Relaxed structures from a DFT study of the fcc Cu(111) / 45.2 O atoms per nm² / fcc Cu(111) junction

They can include metastable forms and reference structures, such as a clean host or a free molecule. Learned potentials proposed many of the starting structures, and made any amorphous part.

The stack (Cu136O30), relaxed in r2SCAN under constraints:
166
Lattice="8.7589 0 0 -4.3794 7.5854 0 0 0 42" pbc="T T F"
Cu 2.92 0 6.5
Cu 7.299 0 6.5
Cu 0.73 1.264 6.5
Cu 5.109 1.264 6.5
Cu -1.46 2.528 6.5
Cu 2.92 2.528 6.5
Cu 0.73 3.793 6.5
Cu 5.109 3.793 6.5
Cu -1.46 5.057 6.5
Cu 2.92 5.057 6.5
Cu -3.65 6.321 6.5
Cu 0.73 6.321 6.5
Cu 1.46 0 8.564
Cu 5.839 0 8.564
Cu -0.73 1.264 8.564
Cu 3.65 1.264 8.564
Cu 1.46 2.528 8.564
Cu 5.839 2.528 8.564
Cu -0.73 3.793 8.564
Cu 3.65 3.793 8.564
Cu -2.92 5.057 8.564
Cu 1.46 5.057 8.564
Cu -0.73 6.321 8.564
Cu 3.65 6.321 8.564
Cu 2.213 1.262 10.6
Cu 6.577 1.261 10.582
Cu 4.402 2.536 10.635
Cu 0.02 2.554 10.6
Cu -2.197 3.803 10.628
Cu 2.184 3.802 10.636
Cu -2.186 6.311 10.632
Cu 2.203 6.311 10.616
Cu -4.369 7.579 10.615
Cu 0.012 7.582 10.609
Cu -0.005 5.053 10.66
Cu 4.387 5.064 10.68
Cu 0.766 1.32 12.582
Cu 2.99 2.521 12.638
Cu 7.273 2.507 12.567
Cu 0.801 6.325 12.642
Cu 2.953 7.583 12.625
Cu 2.965 0.053 12.652
Cu 5.125 1.287 12.657
Cu 5.085 3.764 12.74
Cu -1.523 5 12.727
Cu 2.959 5.053 12.703
Cu 5.06 6.337 12.742
Cu 0.755 3.783 12.768
O -0.639 6.24 13.918
O -0.21 2.491 13.992
O 1.397 0.065 14.054
O 6.186 0.323 14.187
O 1.879 4.594 14.289
O 6.05 4.24 14.363
Cu 2.967 3.414 15.134
Cu 5.109 1.361 15.24
Cu 0.606 1.416 15.327
Cu -1.604 7.058 15.316
Cu 5.013 5.183 15.527
Cu 2.817 7.128 15.506
Cu -1.674 3.338 15.594
Cu 0.865 5.359 15.63
O 3.953 2.347 16.254
O 1.787 0.536 16.498
O 3.95 6.209 16.65
O -0.358 6.349 16.643
O -0.422 2.433 16.658
Cu 5.147 3.296 17.424
Cu 2.845 1.537 17.656
Cu -1.421 5.302 17.704
Cu 2.784 5.285 17.731
Cu 7.262 1.515 17.827
Cu 0.603 3.439 17.796
Cu 0.741 7.248 17.809
Cu -3.827 7.199 17.924
O 6.188 4.271 18.692
O 3.94 2.477 18.815
O 1.784 4.291 18.922
O 1.693 0.696 19.006
O 6.123 0.663 19.003
Cu 5.143 5.296 19.804
Cu 0.717 5.366 19.934
Cu 2.969 7.222 19.898
Cu -1.526 3.463 19.986
Cu -1.57 7.323 20.072
Cu 0.618 1.612 20.155
Cu 2.862 3.423 20.224
Cu 5.071 1.635 20.268
O 4.057 6.203 20.977
O -0.291 6.432 21.027
O -0.506 2.57 21.246
O 3.984 2.594 21.518
Cu 2.889 5.341 22.113
Cu -1.323 5.449 22.191
Cu -3.686 7.202 22.154
Cu 0.828 7.334 22.177
Cu 0.656 3.526 22.325
Cu 7.193 1.554 22.384
Cu 5.247 3.595 22.382
Cu 2.873 1.528 22.51
O 1.764 0.399 23.411
O -2.34 4.56 23.391
O 1.774 4.575 23.358
O 6.2 0.501 23.508
Cu 3.227 7.064 24.226
Cu 0.66 1.516 24.382
Cu -1.239 3.445 24.429
Cu 0.586 5.662 24.353
Cu 2.513 3.426 24.581
Cu 4.849 1.016 25.039
Cu -2.328 6.674 25.048
Cu 4.985 4.358 25.084
O 4.627 6.185 25.102
O 5.722 2.656 25.236
O -0.502 6.942 25.151
O -0.182 2.524 25.675
O 2.08 6.333 25.868
O 2.961 2.419 26.01
Cu 3.772 6.334 27.031
Cu -0.66 3.849 27.145
Cu -0.672 6.348 27.086
Cu 5.931 0.046 27.2
Cu -0.665 1.28 27.16
Cu 5.892 2.567 27.156
Cu 3.732 3.846 27.19
Cu -2.798 5.108 27.247
Cu 1.526 5.051 27.182
Cu 1.526 0.018 27.293
Cu 3.747 1.214 27.292
Cu 1.472 2.541 27.257
Cu 0.043 0.024 29.216
Cu 6.629 1.298 29.22
Cu 0.063 2.551 29.247
Cu -2.113 3.808 29.236
Cu 2.257 3.823 29.25
Cu 0.065 5.075 29.195
Cu 4.449 5.092 29.218
Cu 2.285 6.337 29.234
Cu 4.468 0.01 29.254
Cu 2.261 1.29 29.289
Cu 4.465 2.566 29.263
Cu -2.082 6.348 29.262
Cu 3.001 0.025 31.3
Cu 7.38 0.025 31.3
Cu 0.811 1.289 31.3
Cu 5.191 1.289 31.3
Cu -1.379 2.554 31.3
Cu 3.001 2.554 31.3
Cu 0.811 3.818 31.3
Cu 5.191 3.818 31.3
Cu -1.379 5.082 31.3
Cu 3.001 5.082 31.3
Cu -3.568 6.346 31.3
Cu 0.811 6.346 31.3
Cu 1.541 0.025 33.365
Cu 5.921 0.025 33.365
Cu -0.649 1.289 33.365
Cu 3.731 1.289 33.365
Cu 1.541 2.554 33.365
Cu 5.921 2.554 33.365
Cu -0.649 3.818 33.365
Cu 3.731 3.818 33.365
Cu -2.838 5.082 33.365
Cu 1.541 5.082 33.365
Cu -0.649 6.346 33.365
Cu 3.731 6.346 33.365

The stack (Cu136O30), relaxed in r2SCAN under constraints:
166
Lattice="8.7589 0 0 -4.3794 7.5854 0 0 0 42" pbc="T T F"
Cu 2.92 0 6.5
Cu 7.299 0 6.5
Cu 0.73 1.264 6.5
Cu 5.109 1.264 6.5
Cu -1.46 2.528 6.5
Cu 2.92 2.528 6.5
Cu 0.73 3.793 6.5
Cu 5.109 3.793 6.5
Cu -1.46 5.057 6.5
Cu 2.92 5.057 6.5
Cu -3.65 6.321 6.5
Cu 0.73 6.321 6.5
Cu 1.46 0 8.564
Cu 5.839 0 8.564
Cu -0.73 1.264 8.564
Cu 3.65 1.264 8.564
Cu 1.46 2.528 8.564
Cu 5.839 2.528 8.564
Cu -0.73 3.793 8.564
Cu 3.65 3.793 8.564
Cu -2.92 5.057 8.564
Cu 1.46 5.057 8.564
Cu -0.73 6.321 8.564
Cu 3.65 6.321 8.564
Cu 2.213 1.26 10.599
Cu 6.577 1.26 10.581
Cu 4.402 2.535 10.634
Cu 0.02 2.553 10.599
Cu 2.183 3.801 10.636
Cu 6.562 3.802 10.627
Cu -2.186 6.31 10.631
Cu 2.203 6.31 10.615
Cu -4.369 7.578 10.613
Cu 0.012 7.581 10.608
Cu -0.005 5.052 10.659
Cu 4.386 5.062 10.678
Cu 0.766 1.319 12.579
Cu 2.99 2.519 12.638
Cu 7.272 2.506 12.568
Cu 0.801 6.324 12.641
Cu 2.953 7.582 12.623
Cu 2.966 0.052 12.653
Cu 5.125 1.287 12.655
Cu 5.085 3.763 12.736
Cu -1.524 4.997 12.723
Cu 2.958 5.051 12.703
Cu 5.059 6.333 12.736
Cu 0.754 3.782 12.768
O -0.641 6.233 13.918
O 1.395 0.057 14.048
O -0.208 2.481 13.991
O 6.183 0.312 14.184
O 1.879 4.585 14.289
O 6.045 4.233 14.364
Cu 2.948 3.389 15.136
Cu 5.093 1.335 15.238
Cu 0.585 1.388 15.326
Cu -1.624 7.031 15.315
Cu 4.993 5.154 15.53
Cu 2.8 7.102 15.504
Cu -1.699 3.309 15.594
Cu 0.845 5.334 15.626
O 3.922 2.306 16.249
O 1.753 0.493 16.5
O -0.391 6.306 16.641
O -0.46 2.386 16.656
O 3.919 6.17 16.652
Cu 5.114 3.256 17.418
Cu 2.813 1.497 17.656
Cu 2.75 5.243 17.727
Cu -1.453 5.259 17.702
Cu 7.225 1.467 17.827
Cu 0.567 3.391 17.792
Cu 0.705 7.203 17.81
Cu -3.859 7.159 17.928
O 6.155 4.228 18.688
O 3.91 2.439 18.812
O 1.75 4.244 18.915
O 6.084 0.617 19.004
O 1.66 0.657 19.01
Cu 5.101 5.241 19.8
Cu 0.668 5.302 19.927
Cu 2.923 7.164 19.894
Cu -1.575 3.405 19.984
Cu -1.615 7.264 20.068
Cu 0.568 1.553 20.157
Cu 2.815 3.365 20.22
Cu 5.02 1.575 20.27
O 3.997 6.131 20.972
O -0.352 6.351 21.024
O -0.573 2.496 21.245
O 3.919 2.52 21.518
Cu 2.827 5.27 22.107
Cu -1.389 5.372 22.188
Cu -3.749 7.131 22.15
Cu 0.762 7.26 22.172
Cu 0.589 3.452 22.325
Cu 7.124 1.481 22.381
Cu 5.181 3.523 22.383
Cu 2.805 1.454 22.507
O 1.697 0.326 23.409
O -2.408 4.492 23.391
O 1.71 4.504 23.35
O 6.13 0.427 23.504
Cu 3.157 6.991 24.221
Cu 0.518 5.588 24.345
Cu 0.587 1.441 24.375
Cu -1.313 3.368 24.426
Cu 2.44 3.349 24.573
Cu 4.777 0.936 25.033
Cu -2.4 6.596 25.041
Cu 4.907 4.281 25.078
O 4.554 6.11 25.098
O -0.574 6.863 25.145
O 5.642 2.579 25.229
O -0.261 2.441 25.671
O 2.002 6.247 25.86
O 2.877 2.343 26.005
Cu 3.691 6.252 27.024
Cu 5.81 2.484 27.149
Cu -0.743 3.767 27.139
Cu -0.753 6.265 27.079
Cu 8.012 1.196 27.153
Cu 3.651 3.765 27.183
Cu -2.879 5.026 27.241
Cu 1.444 4.969 27.176
Cu 1.471 7.548 27.191
Cu 3.665 1.131 27.28
Cu 1.388 2.458 27.251
Cu -2.935 7.52 27.285
Cu 6.547 1.214 29.212
Cu -0.019 2.467 29.241
Cu 2.175 3.74 29.242
Cu 6.563 3.724 29.229
Cu -0.018 4.992 29.188
Cu 4.367 5.009 29.211
Cu 2.203 6.253 29.226
Cu 0.006 7.513 29.244
Cu 4.341 7.526 29.208
Cu 2.18 1.207 29.281
Cu 4.383 2.482 29.255
Cu -2.164 6.264 29.255
Cu 0.729 1.205 31.292
Cu 5.108 1.205 31.292
Cu 2.919 2.469 31.292
Cu 7.298 2.469 31.292
Cu 0.729 3.733 31.292
Cu 5.108 3.733 31.292
Cu -1.461 4.998 31.292
Cu 2.919 4.998 31.292
Cu 0.729 6.262 31.292
Cu 5.108 6.262 31.292
Cu -1.461 7.526 31.292
Cu 2.919 7.526 31.292
Cu 3.649 1.205 33.356
Cu 8.028 1.205 33.356
Cu 1.459 2.469 33.356
Cu 5.838 2.469 33.356
Cu -0.731 3.733 33.356
Cu 3.649 3.733 33.356
Cu 1.459 4.998 33.356
Cu 5.838 4.998 33.356
Cu -0.731 6.262 33.356
Cu 3.649 6.262 33.356
Cu -2.921 7.526 33.356
Cu 1.459 7.526 33.356

The stack (Cu136O30), relaxed in r2SCAN under constraints:
166
Lattice="8.7589 0 0 -4.3794 7.5854 0 0 0 42" pbc="T T F"
Cu 2.92 0 6.5
Cu 7.299 0 6.5
Cu 0.73 1.264 6.5
Cu 5.109 1.264 6.5
Cu -1.46 2.528 6.5
Cu 2.92 2.528 6.5
Cu 0.73 3.793 6.5
Cu 5.109 3.793 6.5
Cu -1.46 5.057 6.5
Cu 2.92 5.057 6.5
Cu -3.65 6.321 6.5
Cu 0.73 6.321 6.5
Cu 1.46 0 8.564
Cu 5.839 0 8.564
Cu -0.73 1.264 8.564
Cu 3.65 1.264 8.564
Cu 1.46 2.528 8.564
Cu 5.839 2.528 8.564
Cu -0.73 3.793 8.564
Cu 3.65 3.793 8.564
Cu -2.92 5.057 8.564
Cu 1.46 5.057 8.564
Cu -0.73 6.321 8.564
Cu 3.65 6.321 8.564
Cu 0.02 0.008 10.619
Cu 4.396 0.003 10.581
Cu 2.179 1.298 10.631
Cu 6.577 1.268 10.611
Cu -0.002 2.52 10.634
Cu 2.198 3.789 10.618
Cu 4.395 5.047 10.62
Cu -0.003 5.055 10.628
Cu -2.18 6.301 10.607
Cu 2.197 6.326 10.6
Cu 4.371 2.543 10.663
Cu -2.183 3.796 10.674
Cu 2.931 0.073 12.542
Cu 5.09 1.283 12.616
Cu 0.812 3.745 12.633
Cu 2.925 5.042 12.614
Cu -3.626 6.32 12.629
Cu 0.775 6.346 12.638
Cu 2.922 7.574 12.636
Cu 7.287 2.481 12.69
Cu 5.05 3.784 12.746
Cu 0.816 1.259 12.808
Cu -1.433 5.104 12.773
Cu 2.932 2.527 12.869
O -0.543 3.629 13.993
O -0.684 6.683 13.988
O 4.338 7.535 13.98
O 6.253 1.317 14.197
O 5.761 4.917 14.214
O 1.882 5.622 14.231
Cu 2.798 0.417 15
Cu 4.933 2.239 15.048
Cu 0.676 2.594 14.997
Cu 2.804 4.285 15.052
Cu 7.184 0.368 15.485
Cu -1.873 4.184 15.524
Cu 4.918 5.982 15.479
Cu 0.787 6.254 15.601
O 1.72 1.495 16.056
O 3.851 3.236 16.138
O -0.606 3.288 16.579
O -0.476 7.171 16.632
O 3.845 6.94 16.672
Cu 5.027 4.15 17.344
Cu 2.735 2.362 17.393
Cu -1.576 6.126 17.634
Cu 7.163 2.309 17.742
Cu 0.429 4.239 17.737
Cu 2.609 6.059 17.697
Cu 0.494 0.425 17.751
Cu 5.041 0.442 17.759
O -2.682 5.058 18.643
O 1.635 1.519 18.72
O 3.8 3.231 18.654
O 6.039 1.462 18.928
O 1.615 5.055 18.884
Cu 5.064 6.104 19.753
Cu 7.234 0.438 19.852
Cu 2.721 0.577 19.85
Cu 0.552 2.381 19.929
Cu -1.602 4.241 19.907
Cu 0.576 6.175 19.879
Cu 4.972 2.451 20.14
Cu 2.759 4.19 20.11
O 3.96 7.008 20.906
O -0.434 7.302 20.911
O -0.54 3.299 21.101
O 3.908 3.405 21.389
Cu 2.784 6.138 22.023
Cu 0.617 0.429 22.052
Cu 5.1 0.568 22.069
Cu -1.429 6.263 22.055
Cu 0.572 4.296 22.194
Cu 5.191 4.392 22.243
Cu 7.144 2.328 22.266
Cu 2.807 2.338 22.391
O 1.658 5.36 23.246
O 1.705 1.208 23.292
O -2.401 5.343 23.267
O 6.122 1.3 23.392
Cu 7.528 0.279 24.114
Cu 0.495 6.465 24.238
Cu 0.588 2.314 24.262
Cu -1.308 4.227 24.308
Cu 2.424 4.232 24.472
Cu 4.779 1.822 24.923
Cu -2.4 7.48 24.934
O 3.804 0.166 25.042
Cu 4.919 5.159 24.963
O 4.557 6.985 24.979
O 5.655 3.458 25.122
O -0.252 3.316 25.561
O 2.014 7.141 25.754
O 2.897 3.225 25.892
Cu 3.704 7.138 26.915
Cu -0.733 2.081 27.049
Cu 5.824 3.371 27.042
Cu -0.728 4.651 27.026
Cu -0.741 7.151 26.974
Cu 5.862 0.851 27.087
Cu 1.405 3.344 27.139
Cu 3.664 4.65 27.073
Cu -2.867 5.912 27.129
Cu 1.457 5.854 27.062
Cu 1.456 0.82 27.18
Cu 3.677 2.018 27.178
Cu -0.026 0.827 29.102
Cu 4.398 0.814 29.139
Cu 6.56 2.101 29.106
Cu -0.005 3.355 29.131
Cu 4.396 3.37 29.148
Cu -2.181 4.612 29.12
Cu 2.188 4.627 29.133
Cu -0.004 5.878 29.078
Cu 4.38 5.896 29.102
Cu 2.216 7.14 29.118
Cu -2.151 7.15 29.147
Cu 2.192 2.094 29.174
Cu 2.932 0.829 31.185
Cu 7.311 0.829 31.185
Cu 0.742 2.093 31.185
Cu 5.122 2.093 31.185
Cu -1.448 3.357 31.185
Cu 2.932 3.357 31.185
Cu 0.742 4.621 31.185
Cu 5.122 4.621 31.185
Cu -1.448 5.886 31.185
Cu 2.932 5.886 31.185
Cu -3.637 7.15 31.185
Cu 0.742 7.15 31.185
Cu 1.472 0.829 33.249
Cu 5.851 0.829 33.249
Cu -0.718 2.093 33.249
Cu 3.662 2.093 33.249
Cu 1.472 3.357 33.249
Cu 5.851 3.357 33.249
Cu -0.718 4.621 33.249
Cu 3.662 4.621 33.249
Cu -2.907 5.886 33.249
Cu 1.472 5.886 33.249
Cu -0.718 7.15 33.249
Cu 3.662 7.15 33.249

The stack (Cu137O30), relaxed in r2SCAN under constraints:
167
Lattice="8.7589 0 0 -4.3794 7.5854 0 0 0 42" pbc="T T F"
Cu 2.92 0 6.5
Cu 7.299 0 6.5
Cu 0.73 1.264 6.5
Cu 5.109 1.264 6.5
Cu -1.46 2.528 6.5
Cu 2.92 2.528 6.5
Cu 0.73 3.793 6.5
Cu 5.109 3.793 6.5
Cu -1.46 5.057 6.5
Cu 2.92 5.057 6.5
Cu -3.65 6.321 6.5
Cu 0.73 6.321 6.5
Cu 1.46 0 8.564
Cu 5.839 0 8.564
Cu -0.73 1.264 8.564
Cu 3.65 1.264 8.564
Cu 1.46 2.528 8.564
Cu 5.839 2.528 8.564
Cu -0.73 3.793 8.564
Cu 3.65 3.793 8.564
Cu -2.92 5.057 8.564
Cu 1.46 5.057 8.564
Cu -0.73 6.321 8.564
Cu 3.65 6.321 8.564
Cu 0.019 0.007 10.619
Cu 4.392 0 10.578
Cu 2.175 1.296 10.63
Cu 6.576 1.269 10.607
Cu -0.003 2.52 10.641
Cu 2.19 3.788 10.623
Cu -0.006 5.05 10.631
Cu 4.39 5.046 10.619
Cu -2.183 6.298 10.608
Cu 2.193 6.325 10.598
Cu 4.367 2.544 10.653
Cu -2.186 3.794 10.674
Cu 2.926 0.073 12.542
Cu 5.086 1.281 12.601
Cu 2.917 5.045 12.615
Cu -3.632 6.318 12.63
Cu 0.766 6.347 12.633
Cu 2.914 7.575 12.628
Cu 7.281 2.479 12.692
Cu 0.805 3.74 12.657
Cu 5.041 3.781 12.739
Cu 0.81 1.25 12.82
Cu 2.927 2.526 12.842
Cu -1.445 5.096 12.777
O -0.569 3.628 14.006
O -0.707 6.661 13.981
O 4.312 7.52 13.983
O 6.224 1.31 14.195
O 5.721 4.911 14.216
O 1.85 5.609 14.228
Cu 2.731 0.356 15
Cu 4.873 2.201 15.032
Cu 0.61 2.552 15.012
Cu 2.733 4.238 15.033
Cu 7.128 0.338 15.482
Cu -1.952 4.132 15.53
Cu 4.849 5.952 15.482
Cu 0.723 6.206 15.592
O 1.641 1.423 16.056
O 3.763 3.171 16.116
O -0.724 3.185 16.582
O -0.566 7.077 16.636
O 3.765 6.897 16.678
Cu 4.908 4.124 17.326
Cu 2.676 2.264 17.38
Cu -1.709 6.071 17.629
Cu 0.307 4.163 17.72
Cu 2.507 6.014 17.673
Cu 0.452 0.331 17.773
Cu 4.943 0.325 17.786
Cu 7.074 2.189 17.754
O 3.713 3.167 18.623
O 1.661 1.361 18.732
O -2.875 5.081 18.653
O 1.48 5.027 18.844
O 5.983 1.305 18.948
Cu -1.727 4.189 19.783
Cu 4.873 6.066 19.831
Cu 0.509 2.246 19.854
Cu 7.131 0.31 19.978
Cu 2.656 0.422 19.959
Cu 2.673 4.185 20.035
Cu 0.455 6.062 19.955
Cu 4.923 2.374 20.083
O -0.624 3.242 20.918
O 3.82 6.897 21.092
O -0.595 7.07 21.078
O 3.892 3.435 21.257
Cu 0.644 0.353 22.047
Cu 7.01 2.314 22.046
Cu 0.547 4.121 22.044
Cu 4.876 0.544 22.135
Cu 2.748 2.371 22.232
Cu 2.669 5.889 22.168
Cu 5.077 4.331 22.329
Cu -1.514 6.083 22.342
O 1.636 1.334 23.238
O 5.975 1.466 23.275
O 1.642 4.846 23.314
O -2.496 5.069 23.533
O 3.725 7.186 24.121
Cu 3.142 0.684 24.178
Cu 4.853 2.634 24.232
Cu 0.499 6.005 24.247
Cu -1.189 4.015 24.364
Cu -0.071 1.264 24.674
Cu 6.456 0.167 24.869
Cu 3.661 5.547 24.929
Cu 1.936 3.406 24.99
Cu -2.662 6.284 24.952
O 4.565 0.006 25.22
O 0.153 3.025 25.158
O 3.721 3.73 25.258
O 1.864 0.314 25.928
O 6.196 2.939 25.884
Cu 6.985 1.595 27.013
Cu 0.314 0.402 27.145
Cu 4.776 0.375 27.135
Cu 0.379 2.966 27.124
Cu 4.714 2.951 27.139
Cu -1.806 4.271 27.067
Cu 0.411 5.448 27.149
Cu 2.583 6.688 27.117
Cu 2.581 1.712 27.155
Cu 2.578 4.236 27.205
Cu 4.776 5.503 27.196
Cu -1.749 6.675 27.251
Cu 3.324 0.423 29.215
Cu 7.676 0.418 29.16
Cu 1.105 1.679 29.193
Cu 5.498 1.667 29.157
Cu -1.077 2.923 29.16
Cu 3.318 2.927 29.19
Cu 1.113 4.187 29.2
Cu 5.501 4.199 29.201
Cu -1.073 5.438 29.191
Cu 3.309 5.472 29.214
Cu -3.266 6.739 29.233
Cu 1.116 6.724 29.193
Cu 1.854 0.407 31.251
Cu 6.233 0.407 31.251
Cu -0.336 1.671 31.251
Cu 4.043 1.671 31.251
Cu 1.854 2.935 31.251
Cu 6.233 2.935 31.251
Cu -0.336 4.199 31.251
Cu 4.043 4.199 31.251
Cu -2.526 5.464 31.251
Cu 1.854 5.464 31.251
Cu -0.336 6.728 31.251
Cu 4.043 6.728 31.251
Cu 0.394 0.407 33.315
Cu 4.773 0.407 33.315
Cu 2.584 1.671 33.315
Cu 6.963 1.671 33.315
Cu 0.394 2.935 33.315
Cu 4.773 2.935 33.315
Cu -1.796 4.199 33.315
Cu 2.584 4.199 33.315
Cu 0.394 5.464 33.315
Cu 4.773 5.464 33.315
Cu -1.796 6.728 33.315
Cu 2.584 6.728 33.315

The stack (Cu135O30), relaxed in r2SCAN under constraints:
165
Lattice="8.7589 0 0 -4.3794 7.5854 0 0 0 42" pbc="T T F"
Cu 2.92 0 6.5
Cu 7.299 0 6.5
Cu 0.73 1.264 6.5
Cu 5.109 1.264 6.5
Cu -1.46 2.528 6.5
Cu 2.92 2.528 6.5
Cu 0.73 3.793 6.5
Cu 5.109 3.793 6.5
Cu -1.46 5.057 6.5
Cu 2.92 5.057 6.5
Cu -3.65 6.321 6.5
Cu 0.73 6.321 6.5
Cu 1.46 0 8.564
Cu 5.839 0 8.564
Cu -0.73 1.264 8.564
Cu 3.65 1.264 8.564
Cu 1.46 2.528 8.564
Cu 5.839 2.528 8.564
Cu -0.73 3.793 8.564
Cu 3.65 3.793 8.564
Cu -2.92 5.057 8.564
Cu 1.46 5.057 8.564
Cu -0.73 6.321 8.564
Cu 3.65 6.321 8.564
Cu 0.019 0.007 10.621
Cu 4.391 0 10.578
Cu 2.174 1.297 10.631
Cu 6.576 1.268 10.608
Cu -0.004 2.519 10.641
Cu 2.191 3.789 10.622
Cu -0.006 5.05 10.631
Cu 4.39 5.047 10.619
Cu -2.183 6.298 10.608
Cu 2.193 6.325 10.598
Cu 4.367 2.544 10.653
Cu -2.186 3.794 10.673
Cu 2.926 0.074 12.542
Cu 5.086 1.281 12.601
Cu 2.917 5.044 12.613
Cu -3.632 6.318 12.631
Cu 0.765 6.346 12.633
Cu 2.914 7.575 12.632
Cu 7.281 2.479 12.691
Cu 0.806 3.738 12.655
Cu 5.042 3.781 12.739
Cu 0.81 1.249 12.824
Cu 2.927 2.526 12.842
Cu -1.446 5.095 12.776
O -0.568 3.628 14.001
O -0.709 6.66 13.98
O 4.311 7.519 13.987
O 6.223 1.31 14.195
O 5.71 4.919 14.217
O 1.856 5.618 14.227
Cu 2.724 0.349 15.003
Cu 4.873 2.205 15.028
Cu 0.607 2.552 15.016
Cu 2.728 4.238 15.029
Cu 7.124 0.348 15.493
Cu -1.955 4.152 15.529
Cu 4.844 5.965 15.486
Cu 0.72 6.195 15.59
O 1.634 1.417 16.062
O 3.757 3.17 16.11
O -0.717 3.214 16.576
O -0.58 7.046 16.637
O 3.772 6.919 16.689
Cu 4.888 4.15 17.324
Cu 2.697 2.23 17.378
Cu -1.738 6.066 17.639
Cu 7.1 2.179 17.726
Cu 0.328 4.165 17.722
Cu 2.539 5.999 17.678
Cu 0.475 0.327 17.797
Cu 4.963 0.277 17.763
O 3.774 3.101 18.601
O -2.937 5.127 18.674
O 1.714 1.321 18.765
O 1.528 4.994 18.844
O 6.038 1.242 18.903
Cu -1.77 4.195 19.745
Cu 0.512 2.229 19.817
Cu 4.862 6.11 19.907
Cu 7.152 0.303 20.016
Cu 2.756 0.384 19.961
Cu 4.963 2.283 20.041
Cu 2.702 4.106 20.016
Cu 0.51 6.018 19.972
O -0.68 3.197 20.844
O -0.522 7.026 21.11
O 3.893 3.281 21.219
O 3.836 6.96 21.198
Cu 6.909 2.337 21.994
Cu 0.469 4.087 21.979
Cu 4.947 0.445 22.241
Cu 2.748 5.789 22.173
Cu 0.575 0.412 22.259
Cu 2.832 2.212 22.254
Cu 4.982 4.274 22.302
Cu -1.647 6.126 22.268
O 1.652 4.721 23.198
O 5.995 1.483 23.329
O 1.693 1.335 23.369
O -2.795 5.309 23.447
Cu -1.545 4.095 24.176
Cu 4.379 6.148 24.162
Cu 2.959 0.331 24.291
Cu 4.629 2.406 24.26
Cu 0.81 5.993 24.255
Cu 7.616 1.058 24.652
O -0.352 2.787 24.73
Cu 1.492 3.013 24.706
O 2.734 6.842 24.79
O 3.249 3.165 25.331
O -0.22 7.038 25.403
O 5.984 3.265 25.675
O -3.373 6.914 25.67
Cu 2.381 4.462 26.748
Cu 2.448 6.964 26.732
Cu 0.226 0.703 26.818
Cu 2.411 1.939 26.841
Cu 0.16 3.178 26.76
Cu 0.23 5.666 26.827
Cu 4.635 0.682 26.869
Cu 6.776 1.895 26.871
Cu -1.959 4.497 26.926
Cu -1.923 6.997 26.93
Cu 4.538 3.222 26.98
Cu 4.602 5.701 26.951
Cu 0.937 4.442 28.846
Cu 7.514 0.645 28.872
Cu 3.152 0.682 28.917
Cu 0.939 1.921 28.878
Cu 5.328 1.912 28.928
Cu -1.226 3.18 28.919
Cu 3.118 3.197 28.935
Cu -1.219 5.719 28.927
Cu 3.114 5.697 28.879
Cu -3.421 6.994 28.95
Cu 0.976 6.977 28.88
Cu 5.327 4.458 28.967
Cu 1.683 0.66 30.969
Cu 6.062 0.66 30.969
Cu -0.507 1.924 30.969
Cu 3.872 1.924 30.969
Cu 1.683 3.188 30.969
Cu 6.062 3.188 30.969
Cu -0.507 4.452 30.969
Cu 3.872 4.452 30.969
Cu -2.697 5.717 30.969
Cu 1.683 5.717 30.969
Cu -0.507 6.981 30.969
Cu 3.872 6.981 30.969
Cu 0.223 0.66 33.033
Cu 4.602 0.66 33.033
Cu 2.412 1.924 33.033
Cu 6.792 1.924 33.033
Cu 0.223 3.188 33.033
Cu 4.602 3.188 33.033
Cu -1.967 4.452 33.033
Cu 2.412 4.452 33.033
Cu 0.223 5.717 33.033
Cu 4.602 5.717 33.033
Cu -1.967 6.981 33.033
Cu 2.412 6.981 33.033
